Relaxed point defects in LaCuS2 (P21/c)

Each is one defect in a periodic cell, named by the atoms that it adds and removes. Nearby atoms may have rearranged, and its site needn't be the most stable one. Unless it was free, the lattice is the bulk crystal's, which may come from another functional.

One S vacancy (Cu16La16S31), relaxed in r2SCAN:
63
Lattice="-5.609 7.312 -6.8925 -5.609 -7.312 -6.8925 -7.6237 -21.9361 6.8205" pbc="T T T"
Cu -12.179 -6.123 -10.685
S -9.063 -1.687 -10.304
La -9.926 -4.087 -8.932
S -12.49 -10.147 -8.812
S -11.388 -6.562 -8.525
La -7.441 -0.376 -8.307
Cu -12.668 -12.147 -7.263
Cu -6.054 -4.834 -7.229
Cu -6.044 2.412 -7.207
S -16.133 -16.715 -6.882
S -9.539 -9.324 -6.887
S -8.311 -5.318 -6.899
S -9.52 -1.984 -6.902
Cu -11.806 -9.785 -6.579
La -17.052 -21.598 -5.561
La -10.342 -14.245 -5.513
La -10.419 -6.894 -5.546
S -12.964 -15.429 -5.348
S -6.419 -8.206 -5.322
S -6.405 -0.886 -5.334
S -11.928 -11.807 -5.014
S -5.355 -4.539 -4.985
S -5.35 2.799 -4.97
La -14.487 -17.795 -4.792
La -7.997 -10.583 -4.824
La -7.989 -3.268 -4.831
Cu -13.158 -13.454 -3.835
Cu -6.581 -6.126 -3.777
S -15.364 -20.3 -3.684
S -10.053 -8.955 -3.457
S -8.832 -5.674 -3.476
S -10.025 -16.285 -3.438
S -8.809 -12.95 -3.354
S -3.401 -1.677 -3.425
Cu -12.271 -15.779 -3.086
Cu -5.698 -8.458 -3.07
Cu -5.638 -1.135 -3.061
La -10.918 -18.721 -2.125
La -10.898 -11.315 -2.104
La -4.254 -4.072 -2.129
S -13.517 -24.735 -1.947
S -13.513 -17.411 -1.921
S -6.948 -10.124 -1.837
S -12.392 -13.752 -1.558
S -5.84 -6.48 -1.555
S -12.409 -21.139 -1.498
La -8.42 -15.08 -1.371
La -8.497 -7.7 -1.378
La -1.874 -0.397 -1.35
Cu -8.017 -11.957 -0.762
S -9.313 -19.935 -0.037
S -10.544 -16.648 -0.023
S -2.699 -5.322 -0.034
Cu -12.809 -24.422 0.288
Cu -12.804 -17.159 0.318
Cu -6.124 -9.916 0.44
Cu -8.265 -13.276 1.241
La -11.408 -21.56 1.322
S -7.418 -15.476 1.541
S -6.322 -11.794 1.83
La -8.99 -17.911 2.046
S -9.811 -20.29 3.399
Cu -6.666 -15.719 3.839
